Relaxed surfaces of FrGaTe2 (I4/mcm)

Miller indices refer to the conventional cell with roughly a = 9.2 Å, c = 7.2 Å. A slab's termination, or an adsorbate's site, needn't be the most stable one. Unless it was free, the lattice is the bulk crystal's, which may come from another functional.

A (110) slab (4 Fr, 4 Ga and 8 Te atoms), relaxed in r2SCAN+rVV10:
16
Lattice="7.2503 0 0 3.6251 6.4788 0 0 0 29.6576" pbc="T T F"
Fr 1.813 0 8.573
Te 7.25 3.239 9.653
Te 3.634 1.285 11.58
Ga 1.818 3.239 11.61
Ga 5.433 3.239 11.61
Te 3.616 5.193 11.58
Te 7.25 3.239 13.56
Fr 1.813 0 14.819
Fr 5.438 0 14.838
Te 3.625 3.239 16.098
Ga 5.443 3.239 18.048
Ga 9.058 3.239 18.048
Te 7.259 1.285 18.078
Te 7.241 5.193 18.078
Te 3.625 3.239 20.005
Fr 5.438 0 21.085

A (112) slab (8 Fr, 8 Ga and 16 Te atoms), relaxed in r2SCAN+rVV10:
32
Lattice="7.4241 0 0 0 12.9576 0 0 0 29.3543" pbc="T T F"
Fr 2.348 0.145 7.964
Te 4.987 10.348 8.312
Te 5.362 2.947 8.646
Fr 6.353 6.579 10.237
Ga 3.684 9.959 10.35
Ga 3.746 3.158 10.479
Te 1.163 9.788 10.695
Fr 6.469 0.008 11.148
Te 2.608 5.196 11.54
Te 2.72 1.175 11.773
Te 4.607 9.778 12.737
Ga 1.863 3.259 13.21
Ga 1.96 9.753 13.236
Te 6.717 3.184 13.684
Fr 4.817 6.427 14.462
Te 1.076 7.703 14.636
Te 1.038 11.734 14.719
Fr 4.721 0.052 14.892
Te 2.821 3.295 15.671
Ga 0.251 3.22 16.144
Ga 0.154 9.684 16.118
Te 4.93 9.659 16.617
Te 6.818 5.304 17.581
Te 6.93 1.283 17.815
Fr 3.068 6.471 18.206
Te 0.951 9.648 18.659
Ga 5.791 3.321 18.875
Ga 5.854 9.477 19.004
Fr 3.185 12.857 19.118
Te 4.176 3.532 20.708
Te 4.551 9.089 21.042
Fr 7.189 6.334 21.39

A (112) slab (12 Fr, 12 Ga and 24 Te atoms), relaxed in r2SCAN+rVV10:
48
Lattice="7.4241 0 0 0 12.9576 0 0 0 35.6815" pbc="T T F"
Fr 2.286 0.125 7.95
Te 4.914 10.325 8.295
Te 5.231 2.979 8.626
Fr 6.315 6.547 10.244
Ga 3.623 9.945 10.343
Ga 3.647 3.166 10.495
Te 1.105 9.797 10.727
Fr 6.398 0.046 11.031
Te 2.555 5.197 11.61
Te 2.625 1.171 11.768
Te 4.582 9.731 12.711
Ga 1.783 3.242 13.258
Ga 1.94 9.748 13.255
Te 6.654 3.2 13.752
Fr 4.88 6.437 14.476
Fr 4.86 0.002 14.691
Te 1.046 7.753 14.698
Te 1.056 11.725 14.742
Te 2.716 3.236 15.703
Ga 0.114 3.214 16.286
Ga 0.182 9.722 16.286
Te 5.008 9.707 16.855
Te 6.7 5.221 17.799
Fr 3.017 6.523 17.774
Te 6.721 1.258 17.882
Fr 2.98 12.914 17.907
Te 0.989 9.73 18.826
Ga 5.883 3.265 19.395
Ga 5.816 9.714 19.395
Te 3.281 3.243 19.978
Te 4.942 7.711 20.939
Fr 1.138 6.477 20.991
Te 4.952 11.684 20.983
Fr 1.117 0.042 21.205
Te 6.768 3.278 21.929
Ga 4.214 3.237 22.423
Ga 4.057 9.689 22.426
Te 1.415 9.705 22.971
Te 3.373 5.308 23.914
Te 3.443 1.282 24.072
Fr 7.023 6.433 24.65
Te 4.893 9.639 24.954
Ga 2.35 3.313 25.187
Ga 2.374 9.492 25.338
Fr 7.106 12.889 25.437
Te 0.766 3.5 27.055
Te 1.083 9.112 27.386
Fr 3.712 6.354 27.731

A (201) slab (12 Fr, 12 Ga and 24 Te atoms), relaxed in r2SCAN+rVV10:
48
Lattice="9.1624 0 0 0 17.1527 0 0 0 26.7859" pbc="T T F"
Fr 0.287 2.225 8.204
Fr 4.294 10.801 8.204
Te 3.767 3.664 8.433
Te 1.254 7.702 8.421
Te 0.814 12.24 8.433
Te 3.327 16.278 8.421
Ga 4.311 1.377 9.144
Ga 0.27 9.953 9.144
Fr 4.574 7.115 10.222
Fr 0.007 15.692 10.222
Te 7.768 4.746 10.406
Te 5.976 13.322 10.406
Ga 9.149 6.956 10.646
Ga 4.595 15.532 10.646
Te 6.053 0.625 10.897
Te 7.691 9.201 10.897
Te 1.349 1.704 12.143
Te 3.233 10.28 12.143
Fr 4.574 3.979 12.324
Fr 0.007 12.555 12.324
Ga 0.026 3.988 12.509
Ga 4.555 12.564 12.509
Te 1.432 6.245 12.744
Te 3.149 14.822 12.744
Te 6.014 7.225 14.042
Te 7.73 15.802 14.042
Ga 9.137 0.906 14.277
Ga 4.607 9.483 14.277
Fr 4.589 0.915 14.462
Fr 9.155 9.492 14.462
Te 7.814 3.19 14.643
Te 5.93 11.767 14.643
Te 3.11 4.269 15.889
Te 1.471 12.846 15.889
Ga 4.567 6.515 16.14
Ga 0.014 15.091 16.14
Te 1.395 0.148 16.38
Te 3.187 8.725 16.38
Fr 9.156 6.355 16.564
Fr 4.588 14.932 16.564
Ga 4.851 3.517 17.642
Ga 8.892 12.094 17.642
Te 5.395 1.23 18.353
Te 5.835 5.769 18.365
Te 8.349 9.807 18.353
Te 7.908 14.345 18.365
Fr 8.875 2.67 18.582
Fr 4.868 11.246 18.582

A (101) slab (6 Fr, 6 Ga and 12 Te atoms), relaxed in r2SCAN+rVV10:
24
Lattice="7.4241 0 0 1.7701 7.2099 0 0 0 32.0388" pbc="T T F"
Te 2 6.154 8.13
Fr 2.705 2.338 8.309
Ga 7.502 5.502 9.502
Te 6.278 3.242 9.581
Te 6.282 6.8 11.365
Fr 0.919 0.714 11.58
Ga 5.377 4.312 11.851
Te 2.806 3.998 12.317
Te 6.275 3.183 14.058
Ga 3.675 2.915 14.607
Fr 8.368 6.539 14.605
Te 2.837 0.455 15.143
Te 2.817 3.979 16.896
Ga 1.979 1.518 17.432
Fr 6.48 5.105 17.433
Te 6.803 1.251 17.981
Te 2.848 0.435 19.722
Ga 0.277 0.122 20.187
Fr 4.735 3.72 20.459
Te 8.566 4.844 20.674
Te 6.8 1.192 22.458
Ga 7.346 6.141 22.536
Fr 2.949 2.095 23.729
Te 5.424 5.49 23.909

A (211) slab (6 Fr, 6 Ga and 12 Te atoms), relaxed in r2SCAN+rVV10:
24
Lattice="7.4241 0 0 2.1136 11.4913 0 0 0 25.6182" pbc="T T F"
Fr 6.887 4.597 8.098
Te 4.908 11.396 8.746
Te 8.404 8.42 8.817
Ga 7.34 10.642 9.066
Te 2.936 4.285 9.501
Te 6.293 1.345 9.938
Fr 4.815 7.532 9.938
Ga 3.696 1.884 10.258
Fr 2.963 10.126 11.85
Ga 1.974 4.466 11.996
Te 6.782 4.937 12.18
Te 2.831 2.055 12.748
Te 6.706 9.436 12.87
Te 2.756 6.555 13.438
Ga 7.564 7.026 13.622
Fr 6.574 1.365 13.768
Ga 5.842 9.607 15.36
Fr 4.723 3.959 15.68
Te 3.245 10.147 15.68
Te 6.602 7.206 16.117
Ga 2.197 0.849 16.552
Te 1.134 3.071 16.801
Te 4.63 0.095 16.872
Fr 2.651 6.895 17.52

A (111) slab (10 Fr, 10 Ga and 20 Te atoms), relaxed in r2SCAN+rVV10 with the first 14 atoms held:
40
Lattice="11.684 0 0 -4.499 10.7831 0 0 0 28.7775" pbc="T T F"
Te 4.757 0.723 12.929
Ga -1.125 4.642 13.181
Fr 4.717 4.642 13.181
Fr -3.374 10.034 13.181
Ga 2.468 10.034 13.181
Te 1.085 3.169 13.433
Te 8.349 3.763 14.389
Te -1.164 7.021 14.389
Te 6.1 7.614 15.345
Ga 4.717 0.749 15.597
Fr 10.559 0.749 15.597
Fr 2.468 6.141 15.597
Ga 8.31 6.141 15.597
Te 2.428 10.06 15.848
Te 5.296 0.307 8.222
Fr 3.466 8.079 8.274
Ga 3.355 1.605 9.032
Te 0.984 0.825 9.618
Te 3.226 4.128 9.602
Fr 7.094 3.013 10.345
Fr -1.053 8.467 10.421
Te -1.129 4.657 10.54
Ga 1.02 3.205 10.783
Te 6.771 7.121 10.786
Ga 4.908 8.417 11.731
Te 9.173 0.171 12.032
Te 2.456 7.625 12.062
Te 4.729 3.158 16.716
Te -1.988 10.613 16.746
Ga 2.277 2.366 17.047
Te 0.414 3.663 17.992
Ga 6.165 7.578 17.995
Te 8.314 6.126 18.237
Fr 8.238 2.316 18.357
Fr 0.091 7.77 18.432
Te 3.959 6.655 19.175
Te 6.201 9.958 19.159
Ga 3.83 9.178 19.746
Fr 3.719 2.704 20.503
Te 1.89 10.476 20.555

A (301) slab (8 Fr, 8 Ga and 16 Te atoms), relaxed in r2SCAN+rVV10:
32
Lattice="9.1624 0 0 4.5812 11.8009 0 0 0 27.695" pbc="T T F"
Te 5.856 0.686 8.4
Fr 4.319 9.284 8.673
Te 9.976 8.018 9.191
Ga 9.457 10.397 9.499
Te 3.242 4.021 9.758
Fr 9.154 1.483 10.18
Ga 4.525 1.838 10.415
Te 7.696 11.435 11.078
Te 5.946 7.185 11.303
Fr 9.167 4.989 11.619
Ga 4.524 5.025 11.846
Te 5.981 2.843 12.385
Te 12.392 10.526 12.504
Fr 9.127 8.36 13.064
Ga 4.556 8.326 13.236
Te 3.132 6.145 13.835
Te 1.45 2.099 13.86
Ga 4.606 11.719 14.459
Fr 9.197 11.685 14.631
Te 5.933 9.519 15.191
Te 7.763 5.401 15.31
Ga 9.219 3.219 15.849
Fr 4.576 3.255 16.076
Te 7.798 1.059 16.392
Te 10.629 8.61 16.617
Ga 9.218 6.406 17.28
Fr 4.59 6.761 17.515
Te 10.501 4.223 17.937
Ga 8.868 9.648 18.196
Te 3.768 0.226 18.504
Fr 4.843 10.761 19.022
Te 7.887 7.558 19.295

A (312) slab (10 Fr, 10 Ga and 20 Te atoms), relaxed in r2SCAN+rVV10 with the first 14 atoms held:
40
Lattice="7.4241 0 0 0.3435 18.1116 0 0 0 28.0166" pbc="T T F"
Te 4.941 13.288 11.981
Te 1.462 16.231 12.193
Fr 4.769 3.316 12.877
Fr 1.229 12.371 12.877
Te 4.879 17.567 13.56
Te 1.057 2.398 13.772
Ga 5.826 8.949 14.008
Ga 2.285 18.004 14.008
Te 6.711 6.443 14.244
Te 3.232 9.386 14.456
Fr 2.999 5.526 15.14
Fr 6.882 14.582 15.14
Te 6.649 10.722 15.824
Te 3.17 13.665 16.036
Fr 1.544 16.646 8.114
Te 0.802 12.988 8.882
Te 5.059 16.209 9.325
Te 2.806 2.224 9.56
Ga 6.265 14.019 9.913
Te 6.699 5.123 9.963
Fr 3.151 9.97 10.075
Ga 1.722 4.37 10.17
Fr 6.644 1.176 10.461
Te 2.755 6.395 11.408
Te 6.705 9.324 11.538
Ga 0.14 6.842 11.779
Ga 4.035 15.821 11.799
Ga 0.204 2 16.237
Ga 4.076 11.132 16.217
Te 1.406 17.629 16.478
Te 5.013 2.446 16.608
Fr 1.124 7.665 17.556
Ga 6.045 4.472 17.846
Fr 4.96 16.983 17.941
Te 1.069 3.718 18.053
Ga 1.846 12.934 18.104
Te 4.962 6.618 18.457
Te 3.052 10.744 18.692
Te 7.309 13.965 19.135
Fr 6.567 10.307 19.902
